Relaxed structures from a DFT study of the Σ27 (552)[1-10] symmetric tilt grain boundary in fcc Rh

They can include metastable forms and reference structures, such as a clean host or a free molecule. Learned potentials proposed many of the starting structures, and made any amorphous part.

One form of the boundary (Rh124), relaxed in r2SCAN:
124
Lattice="2.6874 0 0 0 19.7486 0 0 0 32.6284" pbc="T T T"
Rh 2.016 15.552 0.133
Rh 0.672 9.682 0.385
Rh 2.016 3.838 0.637
Rh 0.672 17.751 0.892
Rh 2.016 11.872 1.165
Rh 0.672 6.036 1.42
Rh 2.016 0.193 1.673
Rh 0.672 14.071 1.924
Rh 2.016 8.226 2.207
Rh 0.672 2.379 2.439
Rh 2.016 16.283 2.699
Rh 0.672 10.415 2.979
Rh 2.016 4.569 3.23
Rh 0.672 18.482 3.473
Rh 2.016 12.6 3.74
Rh 0.672 6.755 4.024
Rh 2.016 0.906 4.256
Rh 0.672 14.809 4.482
Rh 2.016 8.961 4.793
Rh 0.672 3.095 5.031
Rh 2.016 17.017 5.256
Rh 0.672 11.139 5.571
Rh 2.016 5.319 5.843
Rh 0.672 19.171 6.097
Rh 2.016 13.34 6.28
Rh 0.672 7.547 6.581
Rh 2.016 1.6 6.859
Rh 0.672 15.585 7.022
Rh 2.016 9.667 7.434
Rh 0.672 3.757 7.533
Rh 2.016 17.701 7.956
Rh 0.672 11.943 8.137
Rh 0.672 0.112 8.64
Rh 0.672 6.322 8.693
Rh 2.016 14.119 8.747
Rh 2.016 4.245 9.624
Rh 0.672 9.986 9.731
Rh 0.672 16.197 9.678
Rh 0.672 2.069 10.234
Rh 2.016 7.826 10.415
Rh 0.672 13.632 10.838
Rh 2.016 19.542 10.937
Rh 0.672 5.711 11.349
Rh 2.016 11.474 11.513
Rh 0.672 17.422 11.791
Rh 2.016 3.466 12.091
Rh 0.672 9.297 12.274
Rh 2.016 15.194 12.528
Rh 0.672 1.265 12.8
Rh 2.016 7.143 13.115
Rh 0.672 12.969 13.34
Rh 2.016 18.835 13.578
Rh 0.672 4.935 13.889
Rh 2.016 10.78 14.115
Rh 0.672 16.63 14.348
Rh 2.016 2.725 14.632
Rh 0.672 8.608 14.898
Rh 2.016 14.443 15.141
Rh 0.672 0.541 15.393
Rh 2.016 6.409 15.672
Rh 0.672 12.254 15.932
Rh 2.016 18.101 16.164
Rh 0.672 4.197 16.447
Rh 2.016 10.067 16.699
Rh 0.672 15.91 16.951
Rh 2.016 1.998 17.206
Rh 0.672 7.877 17.479
Rh 2.016 13.712 17.734
Rh 0.672 19.556 17.987
Rh 2.016 5.678 18.238
Rh 0.672 11.522 18.522
Rh 2.016 17.369 18.753
Rh 0.672 3.466 19.013
Rh 2.016 9.333 19.293
Rh 0.672 15.18 19.544
Rh 2.016 1.266 19.787
Rh 0.672 7.149 20.054
Rh 2.016 12.993 20.338
Rh 0.672 18.843 20.57
Rh 2.016 4.94 20.797
Rh 0.672 10.788 21.108
Rh 2.016 16.654 21.346
Rh 0.672 2.732 21.57
Rh 2.016 8.609 21.885
Rh 0.672 14.429 22.158
Rh 2.016 0.578 22.411
Rh 0.672 6.408 22.594
Rh 2.016 12.201 22.895
Rh 0.672 18.149 23.173
Rh 2.016 4.164 23.336
Rh 0.672 10.081 23.749
Rh 2.016 15.991 23.847
Rh 0.672 2.048 24.271
Rh 2.016 7.806 24.451
Rh 2.016 13.426 25.007
Rh 2.016 19.637 24.955
Rh 0.672 5.63 25.062
Rh 0.672 15.504 25.938
Rh 2.016 3.552 25.993
Rh 2.016 9.762 26.045
Rh 2.016 17.68 26.548
Rh 0.672 11.922 26.729
Rh 2.016 6.117 27.153
Rh 0.672 0.207 27.251
Rh 2.016 14.038 27.663
Rh 0.672 8.275 27.827
Rh 2.016 2.327 28.105
Rh 0.672 16.283 28.406
Rh 2.016 10.452 28.588
Rh 0.672 4.555 28.842
Rh 2.016 18.484 29.114
Rh 0.672 12.606 29.429
Rh 2.016 6.78 29.654
Rh 0.672 0.914 29.892
Rh 2.016 14.814 30.203
Rh 0.672 8.968 30.429
Rh 2.016 3.119 30.662
Rh 0.672 17.023 30.946
Rh 2.016 11.141 31.213
Rh 0.672 5.306 31.455
Rh 2.016 19.207 31.707
Rh 0.672 13.34 31.986
Rh 2.016 7.495 32.246
Rh 0.672 1.648 32.478

One form of the boundary (Rh124), relaxed in r2SCAN:
124
Lattice="2.6874 0 0 0 19.7486 0 0 0 32.651" pbc="T T T"
Rh 0.672 9.569 0.124
Rh 2.016 3.719 0.405
Rh 0.672 17.64 0.65
Rh 2.016 11.769 0.902
Rh 0.672 5.92 1.185
Rh 2.016 0.076 1.437
Rh 0.672 13.976 1.679
Rh 2.016 8.111 1.952
Rh 0.672 2.259 2.213
Rh 2.016 16.183 2.458
Rh 0.672 10.304 2.707
Rh 2.016 4.446 2.992
Rh 0.672 18.364 3.243
Rh 2.016 12.493 3.464
Rh 0.672 6.632 3.775
Rh 2.016 0.793 4.025
Rh 0.672 14.714 4.245
Rh 2.016 8.848 4.523
Rh 0.672 2.987 4.809
Rh 2.016 16.901 5.049
Rh 0.672 11.016 5.28
Rh 2.016 5.194 5.617
Rh 0.672 19.069 5.855
Rh 2.016 13.237 5.992
Rh 0.672 7.437 6.29
Rh 2.016 1.49 6.625
Rh 0.672 15.473 6.844
Rh 2.016 9.529 7.214
Rh 0.672 3.636 7.337
Rh 2.016 17.635 7.692
Rh 0.672 11.813 7.779
Rh 0.672 0.036 8.427
Rh 0.672 6.411 8.481
Rh 2.016 13.899 8.477
Rh 2.016 4.353 9.369
Rh 0.672 10.071 9.515
Rh 2.016 16.158 9.712
Rh 0.672 2.147 9.915
Rh 2.016 7.925 10.193
Rh 0.672 13.856 10.63
Rh 2.016 19.644 10.717
Rh 0.672 5.8 11.119
Rh 2.016 11.627 11.262
Rh 0.672 17.485 11.508
Rh 2.016 3.553 11.827
Rh 0.672 9.424 12.039
Rh 2.016 15.325 12.364
Rh 0.672 1.37 12.547
Rh 2.016 7.254 12.871
Rh 0.672 13.088 13.115
Rh 2.016 18.949 13.329
Rh 0.672 5.031 13.642
Rh 2.016 10.898 13.87
Rh 0.672 16.762 14.151
Rh 2.016 2.826 14.382
Rh 0.672 8.716 14.658
Rh 2.016 14.56 14.931
Rh 0.672 0.652 15.161
Rh 2.016 6.509 15.426
Rh 0.672 12.371 15.695
Rh 2.016 18.226 15.944
Rh 0.672 4.301 16.203
Rh 2.016 10.18 16.449
Rh 0.672 16.03 16.73
Rh 2.016 2.109 16.975
Rh 0.672 7.979 17.227
Rh 2.016 13.828 17.511
Rh 0.672 19.672 17.762
Rh 2.016 5.773 18.005
Rh 0.672 11.638 18.278
Rh 2.016 17.489 18.539
Rh 0.672 3.565 18.784
Rh 2.016 9.444 19.033
Rh 0.672 15.303 19.318
Rh 2.016 1.385 19.568
Rh 0.672 7.255 19.79
Rh 2.016 13.117 20.101
Rh 0.672 18.956 20.351
Rh 2.016 5.035 20.57
Rh 0.672 10.901 20.848
Rh 2.016 16.762 21.135
Rh 0.672 2.848 21.374
Rh 2.016 8.732 21.605
Rh 0.672 14.555 21.943
Rh 2.016 0.68 22.181
Rh 0.672 6.511 22.318
Rh 2.016 12.311 22.616
Rh 0.672 18.259 22.95
Rh 2.016 4.275 23.17
Rh 0.672 10.22 23.54
Rh 2.016 16.113 23.663
Rh 0.672 2.114 24.018
Rh 2.016 7.935 24.105
Rh 0.672 5.85 24.802
Rh 2.016 13.337 24.807
Rh 2.016 19.713 24.752
Rh 0.672 15.395 25.694
Rh 2.016 9.678 25.841
Rh 0.672 3.591 26.038
Rh 2.016 17.602 26.241
Rh 0.672 11.824 26.518
Rh 0.672 0.105 27.042
Rh 2.016 5.893 26.956
Rh 2.016 13.948 27.445
Rh 0.672 8.121 27.587
Rh 2.016 2.263 27.833
Rh 0.672 16.195 28.153
Rh 2.016 10.324 28.364
Rh 0.672 4.423 28.69
Rh 2.016 18.379 28.872
Rh 0.672 12.494 29.196
Rh 2.016 6.661 29.44
Rh 0.672 0.799 29.655
Rh 2.016 14.718 29.968
Rh 0.672 8.85 30.195
Rh 2.016 2.987 30.477
Rh 0.672 16.923 30.708
Rh 2.016 11.032 30.983
Rh 0.672 5.189 31.257
Rh 2.016 19.097 31.486
Rh 0.672 13.24 31.751
Rh 2.016 7.377 32.02
Rh 0.672 1.522 32.269
Rh 2.016 15.448 32.528

One form of the boundary (Rh124), relaxed in r2SCAN:
124
Lattice="2.6874 0 0 0 19.7486 0 0 0 32.7153" pbc="T T T"
Rh 0 13.049 0.15
Rh 1.344 7.187 0.406
Rh 0 1.369 0.596
Rh 1.344 15.242 0.897
Rh 0 9.389 1.168
Rh 1.344 3.574 1.404
Rh 0 17.435 1.634
Rh 1.344 11.585 1.968
Rh 0 5.736 2.232
Rh 1.344 19.623 2.362
Rh 0 13.779 2.727
Rh 1.344 7.927 2.992
Rh 0 2.11 3.146
Rh 1.344 15.992 3.474
Rh 0 10.127 3.768
Rh 1.344 4.243 4.05
Rh 0 18.206 4.248
Rh 1.344 12.328 4.573
Rh 1.344 0.648 4.82
Rh 0 6.442 4.82
Rh 0 14.548 5.303
Rh 1.344 8.677 5.563
Rh 0 2.763 5.929
Rh 1.344 16.74 6.003
Rh 0 10.851 6.354
Rh 1.344 4.991 6.656
Rh 1.344 13.188 7.142
Rh 1.344 0.732 7.193
Rh 0 7.173 7.333
Rh 0 18.296 7.668
Rh 1.344 9.313 8.219
Rh 1.344 3.102 8.41
Rh 1.344 16.051 8.449
Rh 0 11.534 8.848
Rh 0 13.984 9.305
Rh 0 0.866 9.357
Rh 1.344 6.756 9.503
Rh 1.344 18.369 10.014
Rh 0 4.547 10.182
Rh 1.344 10.296 10.646
Rh 0 16.184 10.779
Rh 1.344 2.392 11.051
Rh 0 8.139 11.329
Rh 1.344 13.957 11.574
Rh 0 0.111 11.821
Rh 1.344 5.963 12.064
Rh 0 11.802 12.34
Rh 1.344 17.664 12.596
Rh 0 3.79 12.863
Rh 1.344 9.6 13.152
Rh 0 15.465 13.355
Rh 1.344 1.576 13.607
Rh 0 7.417 13.922
Rh 1.344 13.26 14.146
Rh 0 19.122 14.39
Rh 1.344 5.244 14.675
Rh 0 11.082 14.956
Rh 1.344 16.91 15.163
Rh 0 3.046 15.428
Rh 1.344 8.886 15.735
Rh 0 14.726 15.947
Rh 1.344 0.842 16.169
Rh 0 6.699 16.508
Rh 1.344 12.562 16.763
Rh 0 18.38 16.954
Rh 1.344 4.507 17.255
Rh 0 10.36 17.526
Rh 1.344 16.174 17.761
Rh 0 2.314 17.992
Rh 1.344 8.163 18.325
Rh 0 14.012 18.589
Rh 1.344 0.126 18.719
Rh 0 5.969 19.085
Rh 1.344 11.821 19.35
Rh 0 17.639 19.504
Rh 1.344 3.757 19.831
Rh 0 9.621 20.125
Rh 1.344 15.505 20.408
Rh 0 1.543 20.606
Rh 1.344 7.421 20.93
Rh 0 13.306 21.178
Rh 1.344 19.101 21.177
Rh 0 5.2 21.661
Rh 1.344 11.072 21.921
Rh 0 16.985 22.287
Rh 1.344 3.009 22.361
Rh 0 8.898 22.711
Rh 1.344 14.758 23.014
Rh 1.344 6.56 23.499
Rh 1.344 19.016 23.551
Rh 0 12.576 23.69
Rh 0 1.453 24.025
Rh 1.344 10.436 24.577
Rh 1.344 3.697 24.807
Rh 1.344 16.646 24.768
Rh 0 8.214 25.206
Rh 0 5.765 25.663
Rh 0 18.882 25.715
Rh 1.344 12.992 25.86
Rh 1.344 1.38 26.371
Rh 0 15.201 26.54
Rh 1.344 9.453 27.004
Rh 0 3.565 27.137
Rh 1.344 17.357 27.409
Rh 0 11.61 27.687
Rh 1.344 5.792 27.932
Rh 0 19.638 28.179
Rh 1.344 13.786 28.421
Rh 0 7.947 28.698
Rh 1.344 2.085 28.954
Rh 0 15.959 29.221
Rh 1.344 10.148 29.509
Rh 0 4.284 29.713
Rh 1.344 18.173 29.965
Rh 0 12.332 30.28
Rh 1.344 6.489 30.504
Rh 0 0.626 30.748
Rh 1.344 14.504 31.032
Rh 0 8.667 31.314
Rh 1.344 2.839 31.521
Rh 0 16.702 31.786
Rh 1.344 10.862 32.093
Rh 0 5.023 32.305
Rh 1.344 18.907 32.526

The cleaved cell (Rh124, net moment 8.7 μB), relaxed in r2SCAN:
124
Lattice="2.6874 0 0 0 19.7486 0 0 0 45.6284" pbc="T T F"
Rh 0.672 6.318 6.122
Rh 2.016 4.179 6.839
Rh 0.672 10.025 7.134
Rh 0.672 2.014 7.604
Rh 2.016 7.871 7.761
Rh 0.672 13.686 8.169
Rh 2.016 19.57 8.367
Rh 0.672 5.673 8.606
Rh 2.016 11.53 8.8
Rh 0.672 17.398 9.124
Rh 2.016 3.454 9.385
Rh 0.672 9.321 9.618
Rh 2.016 15.208 9.823
Rh 0.672 1.267 10.141
Rh 2.016 7.114 10.398
Rh 0.672 12.982 10.65
Rh 2.016 18.819 10.919
Rh 0.672 4.922 11.151
Rh 2.016 10.787 11.438
Rh 0.672 16.614 11.674
Rh 2.016 2.73 11.942
Rh 0.672 8.604 12.178
Rh 2.016 14.449 12.47
Rh 0.672 0.529 12.704
Rh 2.016 6.402 12.969
Rh 0.672 12.265 13.22
Rh 2.016 18.102 13.485
Rh 0.672 4.203 13.76
Rh 2.016 10.066 14.008
Rh 0.672 15.917 14.27
Rh 2.016 2.005 14.514
Rh 0.672 7.875 14.778
Rh 2.016 13.71 15.05
Rh 0.672 19.557 15.302
Rh 2.016 5.686 15.543
Rh 0.672 11.521 15.831
Rh 2.016 17.37 16.076
Rh 0.672 3.47 16.323
Rh 2.016 9.332 16.592
Rh 0.672 15.182 16.86
Rh 2.016 1.265 17.098
Rh 0.672 7.151 17.364
Rh 2.016 12.994 17.647
Rh 0.672 18.844 17.891
Rh 2.016 4.942 18.107
Rh 0.672 10.783 18.419
Rh 2.016 16.652 18.668
Rh 0.672 2.735 18.878
Rh 2.016 8.61 19.196
Rh 0.672 14.424 19.477
Rh 2.016 0.583 19.73
Rh 0.672 6.407 19.902
Rh 2.016 12.199 20.209
Rh 0.672 18.152 20.491
Rh 2.016 4.162 20.649
Rh 0.672 10.081 21.058
Rh 2.016 15.99 21.164
Rh 0.672 2.049 21.59
Rh 2.016 7.807 21.76
Rh 2.016 13.43 22.323
Rh 2.016 19.639 22.273
Rh 0.672 5.634 22.37
Rh 2.016 3.556 23.305
Rh 0.672 15.509 23.258
Rh 2.016 9.765 23.356
Rh 2.016 17.682 23.868
Rh 0.672 11.923 24.038
Rh 2.016 6.116 24.464
Rh 0.672 0.207 24.571
Rh 2.016 14.036 24.979
Rh 0.672 8.278 25.137
Rh 2.016 2.325 25.42
Rh 0.672 16.281 25.727
Rh 2.016 10.457 25.899
Rh 0.672 4.55 26.152
Rh 2.016 18.485 26.433
Rh 0.672 12.609 26.75
Rh 2.016 6.778 26.96
Rh 0.672 0.909 27.209
Rh 2.016 14.816 27.521
Rh 0.672 8.97 27.737
Rh 2.016 3.12 27.982
Rh 0.672 17.025 28.264
Rh 2.016 11.139 28.53
Rh 0.672 5.307 28.769
Rh 2.016 19.207 29.037
Rh 0.672 13.344 29.305
Rh 2.016 7.495 29.552
Rh 0.672 1.646 29.797
Rh 2.016 15.56 30.085
Rh 0.672 9.683 30.326
Rh 2.016 3.836 30.579
Rh 0.672 17.749 30.85
Rh 2.016 11.88 31.115
Rh 0.672 6.042 31.359
Rh 2.016 0.191 31.62
Rh 0.672 14.077 31.868
Rh 2.016 8.227 32.144
Rh 0.672 2.391 32.409
Rh 2.016 16.276 32.659
Rh 0.672 10.404 32.924
Rh 2.016 4.575 33.159
Rh 0.672 18.478 33.45
Rh 2.016 12.604 33.687
Rh 0.672 6.739 33.954
Rh 2.016 0.913 34.19
Rh 0.672 14.796 34.477
Rh 2.016 8.944 34.709
Rh 0.672 3.108 34.979
Rh 2.016 16.988 35.23
Rh 0.672 11.141 35.487
Rh 2.016 5.333 35.806
Rh 0.672 19.195 36.01
Rh 2.016 13.328 36.243
Rh 0.672 7.524 36.504
Rh 2.016 1.656 36.829
Rh 0.672 15.547 37.023
Rh 2.016 9.695 37.262
Rh 0.672 3.811 37.46
Rh 2.016 17.745 37.867
Rh 0.672 11.888 38.025
Rh 0.672 0.151 38.494
Rh 2.016 14.054 38.789
Rh 0.672 16.193 39.506

The cleaved cell (Rh124, net moment 1.9 μB), relaxed in r2SCAN:
124
Lattice="2.6874 0 0 0 19.7486 0 0 0 45.6284" pbc="T T F"
Rh 0.672 6.316 6.507
Rh 2.016 4.177 7.225
Rh 0.672 10.02 7.53
Rh 0.672 15.889 7.589
Rh 0.672 2.017 7.988
Rh 2.016 7.861 8.151
Rh 0.672 13.657 8.521
Rh 2.016 19.581 8.743
Rh 0.672 5.665 8.991
Rh 2.016 11.532 9.188
Rh 0.672 17.411 9.473
Rh 2.016 3.447 9.774
Rh 0.672 9.292 10.004
Rh 2.016 15.181 10.232
Rh 0.672 1.253 10.531
Rh 2.016 7.099 10.789
Rh 0.672 12.954 11.044
Rh 2.016 18.804 11.292
Rh 0.672 4.914 11.541
Rh 2.016 10.772 11.815
Rh 0.672 16.611 12.06
Rh 2.016 2.72 12.327
Rh 0.672 8.591 12.568
Rh 2.016 14.443 12.84
Rh 0.672 0.541 13.106
Rh 2.016 6.392 13.36
Rh 0.672 12.254 13.613
Rh 2.016 18.101 13.863
Rh 0.672 4.197 14.149
Rh 2.016 10.055 14.389
Rh 0.672 15.909 14.655
Rh 2.016 2 14.905
Rh 0.672 7.867 15.168
Rh 2.016 13.704 15.433
Rh 0.672 19.549 15.69
Rh 2.016 5.678 15.933
Rh 0.672 11.514 16.208
Rh 2.016 17.366 16.455
Rh 0.672 3.462 16.711
Rh 2.016 9.325 16.98
Rh 0.672 15.176 17.235
Rh 2.016 1.258 17.488
Rh 0.672 7.144 17.754
Rh 2.016 12.984 18.029
Rh 0.672 18.836 18.277
Rh 2.016 4.937 18.497
Rh 0.672 10.78 18.805
Rh 2.016 16.645 19.05
Rh 0.672 2.729 19.266
Rh 2.016 8.607 19.583
Rh 0.672 14.419 19.848
Rh 2.016 0.576 20.116
Rh 0.672 6.406 20.292
Rh 2.016 12.199 20.595
Rh 0.672 18.142 20.876
Rh 2.016 4.157 21.035
Rh 0.672 10.079 21.442
Rh 2.016 15.976 21.541
Rh 0.672 2.044 21.975
Rh 2.016 7.806 22.153
Rh 2.016 13.434 22.707
Rh 2.016 19.633 22.656
Rh 0.672 5.628 22.758
Rh 0.672 15.519 23.641
Rh 2.016 3.555 23.689
Rh 2.016 9.777 23.739
Rh 2.016 17.689 24.261
Rh 0.672 11.936 24.428
Rh 2.016 6.132 24.845
Rh 0.672 0.218 24.954
Rh 2.016 14.049 25.366
Rh 0.672 8.292 25.519
Rh 2.016 2.333 25.806
Rh 0.672 16.292 26.114
Rh 2.016 10.468 26.286
Rh 0.672 4.563 26.531
Rh 2.016 18.495 26.821
Rh 0.672 12.62 27.134
Rh 2.016 6.791 27.344
Rh 0.672 0.92 27.594
Rh 2.016 14.824 27.908
Rh 0.672 8.983 28.122
Rh 2.016 3.133 28.363
Rh 0.672 17.036 28.654
Rh 2.016 11.156 28.917
Rh 0.672 5.32 29.152
Rh 2.016 19.219 29.423
Rh 0.672 13.361 29.703
Rh 2.016 7.51 29.935
Rh 0.672 1.658 30.182
Rh 2.016 15.569 30.468
Rh 0.672 9.698 30.711
Rh 2.016 3.851 30.958
Rh 0.672 17.758 31.233
Rh 2.016 11.892 31.496
Rh 0.672 6.057 31.739
Rh 2.016 0.205 32.006
Rh 0.672 14.093 32.274
Rh 2.016 8.24 32.526
Rh 0.672 2.404 32.791
Rh 2.016 16.296 33.05
Rh 0.672 10.417 33.304
Rh 2.016 4.586 33.539
Rh 0.672 18.484 33.83
Rh 2.016 12.617 34.087
Rh 0.672 6.753 34.334
Rh 2.016 0.917 34.578
Rh 0.672 14.81 34.853
Rh 2.016 8.955 35.096
Rh 0.672 3.122 35.358
Rh 2.016 16.987 35.625
Rh 0.672 11.151 35.86
Rh 2.016 5.346 36.185
Rh 0.672 19.223 36.379
Rh 2.016 13.361 36.642
Rh 0.672 7.529 36.886
Rh 2.016 1.679 37.207
Rh 0.672 15.586 37.486
Rh 2.016 9.712 37.642
Rh 0.672 3.83 37.842
Rh 2.016 17.762 38.167
Rh 0.672 11.882 38.409
Rh 0.672 0.153 38.865
Rh 2.016 14.025 39.122
